Relaxed structures: F-43m SiC(110) on R-3m Sb2Te2Se(0001)

7 cells of SiC(110) on 6 of Sb2Te2Se(0001), with [001] along [1-210]; the film is strained by +1.3% and −3.5% in the plane and +1.1% along its normal. The learned potential PET-MAD placed the film on the substrate, for up to three pairs of terminations. DFT then relaxed up to 6 Å on each side of the interface, with the rest of the substrate held and the rest of the film rigid, and the same atoms of each slab alone.

The interface (84 C, 36 Sb, 18 Se, 84 Si and 36 Te atoms), relaxed in r2SCAN+rVV10:
258
Lattice="4.1991 0 0 0 21.8191 0 0 0 60.48" pbc="T T F"
Te 0.005 -0.001 6.655
Te 2.104 3.635 6.655
Te 0.005 7.272 6.655
Te 2.104 10.908 6.655
Te 0.005 14.545 6.655
Te 2.104 18.181 6.655
Sb 2.103 1.214 8.378
Sb 0.004 4.85 8.378
Sb 2.103 8.486 8.378
Sb 0.004 12.123 8.378
Sb 2.103 15.759 8.378
Sb 0.004 19.396 8.378
Se 0.006 2.427 10.175
Se 2.105 6.063 10.175
Se 0.006 9.7 10.175
Se 2.105 13.336 10.175
Se 0.006 16.973 10.175
Se 2.105 20.609 10.175
Sb 0 0 11.968
Sb 2.1 3.636 11.968
Sb 0 7.273 11.968
Sb 2.1 10.91 11.968
Sb 0 14.546 11.968
Sb 2.1 18.183 11.968
Te 2.1 1.212 13.703
Te 0 4.849 13.703
Te 2.1 8.485 13.703
Te 0 12.122 13.703
Te 2.1 15.758 13.703
Te 0 19.395 13.703
Te 0 2.424 16.812
Te 2.1 6.061 16.812
Te 0 9.697 16.812
Te 2.1 13.334 16.812
Te 0 16.97 16.812
Te 2.1 20.607 16.812
Sb 0 0 18.546
Sb 2.1 3.636 18.546
Sb 0 7.273 18.546
Sb 2.1 10.91 18.546
Sb 0 14.546 18.546
Sb 2.1 18.183 18.546
Se 2.1 1.212 20.328
Se 0 4.849 20.328
Se 2.1 8.485 20.328
Se 0 12.122 20.328
Se 2.1 15.758 20.328
Se 0 19.395 20.328
Sb 0 2.424 22.109
Sb 2.1 6.061 22.109
Sb 0 9.697 22.109
Sb 2.1 13.334 22.109
Sb 0 16.97 22.109
Sb 2.1 20.607 22.109
Te 0 0 23.843
Te 2.1 3.636 23.843
Te 0 7.273 23.843
Te 2.1 10.91 23.843
Te 0 14.546 23.843
Te 2.1 18.183 23.843
Te 2.1 1.212 26.952
Te 0 4.849 26.952
Te 2.1 8.485 26.952
Te 0 12.122 26.952
Te 2.1 15.758 26.952
Te 0 19.395 26.952
Sb 0 2.424 28.687
Sb 2.1 6.061 28.687
Sb 0 9.697 28.687
Sb 2.1 13.334 28.687
Sb 0 16.97 28.687
Sb 2.1 20.607 28.687
Se 2.113 18.19 30.276
Se 2.134 10.826 30.443
Se 2.13 3.774 30.527
Se 4.151 14.535 30.482
Se 4.165 21.708 30.518
Se 0.029 7.261 30.663
Sb 4.144 19.357 32.023
Sb 3.517 5.274 32.21
Sb 4.149 12.1 32.155
Sb 2.244 15.738 32.441
Sb 2.447 8.334 32.589
Sb 2.232 1.022 32.707
Te 2.114 13.307 33.913
Te 2.082 20.294 33.9
Te 0.169 9.84 34.208
Te 0.063 16.906 34.22
Te 0.127 1.929 34.529
Te 0.557 5.817 35.315
C 2.138 2.672 36.739
C 2.15 8.797 36.731
C 2.156 11.934 36.724
C 2.152 15.075 36.726
C 2.147 18.219 36.719
C 2.166 21.354 36.744
Si 3.075 1.101 36.801
Si 3.038 10.365 36.817
Si 3.05 16.645 36.797
Si 3.071 4.211 36.862
C 2.015 5.75 36.886
Si 3.092 7.276 36.874
Si 2.979 13.512 36.952
Si 2.98 19.779 36.966
Si 1.081 11.938 38.239
Si 1.081 15.086 38.237
C 0.043 16.645 38.247
Si 1.081 18.205 38.241
Si 1.084 21.352 38.246
C 0.044 1.091 38.268
Si 1.078 2.649 38.266
C 4.192 4.197 38.347
Si 1.085 8.823 38.257
C 0.044 10.38 38.251
C 0.054 13.511 38.281
C 0.056 19.776 38.291
Si 1.008 5.738 38.433
C 0.002 7.281 38.361
Si 3.171 1.065 39.843
Si 3.171 10.403 39.841
C 2.119 11.959 39.839
C 2.119 15.084 39.839
Si 3.174 16.643 39.834
C 2.121 18.202 39.84
C 2.119 21.328 39.847
C 2.105 2.62 39.861
Si 3.146 4.164 39.899
C 2.118 5.736 39.912
Si 3.149 7.309 39.902
C 2.105 8.853 39.86
Si 3.17 13.522 39.857
Si 3.17 19.766 39.862
C 0.018 1.06 41.407
Si 1.067 2.611 41.415
C 0.021 4.173 41.426
Si 1.057 5.735 41.442
C 0.021 7.298 41.428
Si 1.067 8.86 41.414
C 0.019 10.411 41.404
Si 1.076 11.966 41.401
C 0.026 13.525 41.407
Si 1.076 15.087 41.399
C 0.023 16.643 41.399
Si 1.076 18.2 41.399
C 0.027 19.762 41.41
Si 1.075 21.323 41.403
Si 3.168 1.059 42.966
C 2.12 2.618 42.966
Si 3.168 4.176 42.966
C 2.12 5.735 42.966
Si 3.168 7.293 42.966
C 2.12 8.852 42.966
Si 3.168 10.411 42.966
C 2.12 11.969 42.966
Si 3.168 13.528 42.966
C 2.12 15.086 42.966
Si 3.168 16.645 42.966
C 2.12 18.203 42.966
Si 3.168 19.762 42.966
C 2.12 21.32 42.966
C 0.02 1.059 44.521
Si 1.069 2.618 44.521
C 0.02 4.176 44.521
Si 1.069 5.735 44.521
C 0.02 7.293 44.521
Si 1.069 8.852 44.521
C 0.02 10.41 44.521
Si 1.069 11.969 44.521
C 0.02 13.527 44.521
Si 1.069 15.086 44.521
C 0.02 16.644 44.521
Si 1.069 18.203 44.521
C 0.02 19.761 44.521
Si 1.069 21.32 44.521
Si 3.168 1.059 46.076
C 2.12 2.618 46.075
Si 3.168 4.176 46.076
C 2.12 5.735 46.075
Si 3.168 7.293 46.076
C 2.12 8.852 46.075
Si 3.168 10.411 46.076
C 2.12 11.969 46.075
Si 3.168 13.528 46.076
C 2.12 15.086 46.075
Si 3.168 16.645 46.076
C 2.12 18.203 46.075
Si 3.168 19.762 46.076
C 2.12 21.32 46.075
C 0.02 1.059 47.63
Si 1.069 2.618 47.63
C 0.02 4.176 47.63
Si 1.069 5.735 47.63
C 0.02 7.293 47.63
Si 1.069 8.852 47.63
C 0.02 10.41 47.63
Si 1.069 11.969 47.63
C 0.02 13.527 47.63
Si 1.069 15.086 47.63
C 0.02 16.644 47.63
Si 1.069 18.203 47.63
C 0.02 19.761 47.63
Si 1.069 21.32 47.63
Si 3.171 1.06 49.184
C 2.123 2.619 49.178
Si 3.171 4.177 49.184
C 2.123 5.736 49.178
Si 3.171 7.294 49.184
C 2.123 8.852 49.178
Si 3.171 10.411 49.184
C 2.123 11.97 49.178
Si 3.171 13.528 49.184
C 2.123 15.086 49.178
Si 3.171 16.645 49.184
C 2.123 18.203 49.178
Si 3.171 19.762 49.184
C 2.123 21.32 49.178
C 0.017 1.059 50.74
Si 1.066 2.617 50.714
C 0.017 4.176 50.74
Si 1.066 5.734 50.714
C 0.017 7.293 50.74
Si 1.066 8.851 50.714
C 0.017 10.41 50.74
Si 1.066 11.968 50.714
C 0.017 13.527 50.74
Si 1.066 15.085 50.714
C 0.017 16.644 50.74
Si 1.066 18.202 50.714
C 0.017 19.761 50.74
Si 1.066 21.319 50.714
Si 3.171 1.06 52.331
C 2.143 2.619 52.293
Si 3.171 4.177 52.331
C 2.143 5.736 52.293
Si 3.171 7.294 52.331
C 2.143 8.853 52.293
Si 3.171 10.411 52.331
C 2.143 11.97 52.293
Si 3.171 13.528 52.331
C 2.143 15.087 52.293
Si 3.171 16.645 52.331
C 2.143 18.204 52.293
Si 3.171 19.762 52.331
C 2.143 21.321 52.293
Si 0.848 2.619 53.605
Si 0.848 5.736 53.605
Si 0.848 8.853 53.605
Si 0.848 11.97 53.605
Si 0.848 15.087 53.605
Si 0.848 18.204 53.605
Si 0.848 21.321 53.605
C 0.051 1.059 53.841
C 0.051 4.176 53.841
C 0.051 7.293 53.841
C 0.051 10.41 53.841
C 0.051 13.527 53.841
C 0.051 16.644 53.841
C 0.051 19.761 53.841

The strained slab of F-43m SiC(110) alone (84 C and 84 Si atoms), relaxed in r2SCAN+rVV10:
168
Lattice="4.1991 0 0 0 21.8191 0 0 0 30.24" pbc="T T F"
C 2.131 2.613 6.557
C 2.132 5.73 6.557
C 2.132 8.847 6.557
C 2.132 11.964 6.557
C 2.132 15.081 6.557
C 2.132 18.198 6.557
C 2.131 21.315 6.557
Si 2.956 1.054 6.792
Si 2.956 4.171 6.791
Si 2.956 7.289 6.791
Si 2.956 10.405 6.792
Si 2.956 13.523 6.792
Si 2.956 16.639 6.792
Si 2.955 19.757 6.792
C 0.035 1.055 8.117
Si 1.065 2.613 8.075
C 0.035 4.172 8.117
Si 1.065 5.73 8.075
C 0.035 7.289 8.117
Si 1.065 8.847 8.075
C 0.035 10.405 8.117
Si 1.065 11.964 8.075
C 0.035 13.522 8.117
Si 1.065 15.081 8.075
C 0.035 16.639 8.117
Si 1.065 18.198 8.075
C 0.035 19.756 8.117
Si 1.065 21.315 8.075
Si 3.157 1.054 9.695
C 2.106 2.613 9.676
Si 3.157 4.172 9.694
C 2.106 5.73 9.676
Si 3.158 7.288 9.695
C 2.106 8.847 9.676
Si 3.158 10.405 9.694
C 2.107 11.964 9.676
Si 3.157 13.522 9.695
C 2.106 15.081 9.676
Si 3.158 16.639 9.695
C 2.107 18.198 9.676
Si 3.157 19.757 9.695
C 2.106 21.315 9.675
C 0.018 1.054 11.237
Si 1.067 2.613 11.231
C 0.018 4.171 11.237
Si 1.067 5.73 11.232
C 0.018 7.288 11.237
Si 1.067 8.847 11.232
C 0.018 10.406 11.237
Si 1.067 11.964 11.231
C 0.018 13.522 11.237
Si 1.067 15.081 11.231
C 0.018 16.64 11.237
Si 1.067 18.198 11.231
C 0.018 19.756 11.237
Si 1.067 21.315 11.231
Si 3.163 1.054 12.789
C 2.115 2.613 12.789
Si 3.163 4.172 12.789
C 2.115 5.73 12.789
Si 3.163 7.289 12.789
C 2.115 8.847 12.789
Si 3.163 10.406 12.789
C 2.115 11.964 12.789
Si 3.163 13.523 12.789
C 2.115 15.081 12.789
Si 3.163 16.64 12.789
C 2.115 18.198 12.789
Si 3.163 19.757 12.789
C 2.115 21.315 12.789
C 0.015 1.054 14.344
Si 1.063 2.613 14.344
C 0.015 4.171 14.344
Si 1.063 5.73 14.344
C 0.015 7.288 14.344
Si 1.063 8.847 14.344
C 0.015 10.405 14.344
Si 1.063 11.964 14.344
C 0.015 13.522 14.344
Si 1.063 15.081 14.344
C 0.015 16.64 14.344
Si 1.063 18.198 14.344
C 0.015 19.756 14.344
Si 1.063 21.315 14.344
Si 3.163 1.054 15.899
C 2.115 2.613 15.898
Si 3.163 4.172 15.899
C 2.115 5.73 15.898
Si 3.163 7.289 15.899
C 2.115 8.847 15.898
Si 3.163 10.406 15.899
C 2.115 11.964 15.898
Si 3.163 13.523 15.899
C 2.115 15.081 15.898
Si 3.163 16.64 15.899
C 2.115 18.198 15.898
Si 3.163 19.757 15.899
C 2.115 21.315 15.898
C 0.015 1.054 17.453
Si 1.063 2.613 17.453
C 0.015 4.171 17.453
Si 1.063 5.73 17.453
C 0.015 7.288 17.453
Si 1.063 8.847 17.453
C 0.015 10.405 17.453
Si 1.063 11.964 17.453
C 0.015 13.522 17.453
Si 1.063 15.081 17.453
C 0.015 16.64 17.453
Si 1.063 18.198 17.453
C 0.015 19.756 17.453
Si 1.063 21.315 17.453
Si 3.165 1.055 19.006
C 2.118 2.614 19.001
Si 3.165 4.172 19.006
C 2.118 5.731 19.001
Si 3.165 7.289 19.006
C 2.118 8.848 19.001
Si 3.165 10.406 19.006
C 2.118 11.965 19.001
Si 3.165 13.523 19.006
C 2.118 15.082 19.001
Si 3.165 16.64 19.006
C 2.118 18.199 19.001
Si 3.165 19.757 19.006
C 2.118 21.316 19.001
Si 1.061 2.612 20.537
Si 1.061 5.729 20.537
Si 1.061 8.847 20.537
Si 1.061 11.963 20.537
Si 1.061 15.081 20.537
Si 1.061 18.198 20.537
Si 1.061 21.314 20.537
C 0.011 1.054 20.563
C 0.011 4.171 20.563
C 0.011 7.288 20.563
C 0.011 10.405 20.563
C 0.011 13.522 20.563
C 0.011 16.639 20.563
C 0.011 19.756 20.563
C 2.138 2.614 22.116
C 2.138 5.731 22.116
C 2.138 8.848 22.116
C 2.138 11.965 22.116
C 2.138 15.082 22.116
C 2.138 18.199 22.116
C 2.138 21.316 22.116
Si 3.166 1.055 22.154
Si 3.166 4.172 22.154
Si 3.166 7.289 22.154
Si 3.166 10.406 22.154
Si 3.166 13.523 22.154
Si 3.166 16.64 22.154
Si 3.166 19.757 22.154
Si 0.843 2.614 23.428
Si 0.843 5.731 23.428
Si 0.843 8.848 23.428
Si 0.843 11.965 23.428
Si 0.843 15.082 23.428
Si 0.843 18.199 23.428
Si 0.843 21.316 23.428
C 0.046 1.054 23.664
C 0.046 4.171 23.664
C 0.046 7.288 23.664
C 0.046 10.405 23.664
C 0.046 13.522 23.664
C 0.046 16.639 23.664
C 0.046 19.756 23.664
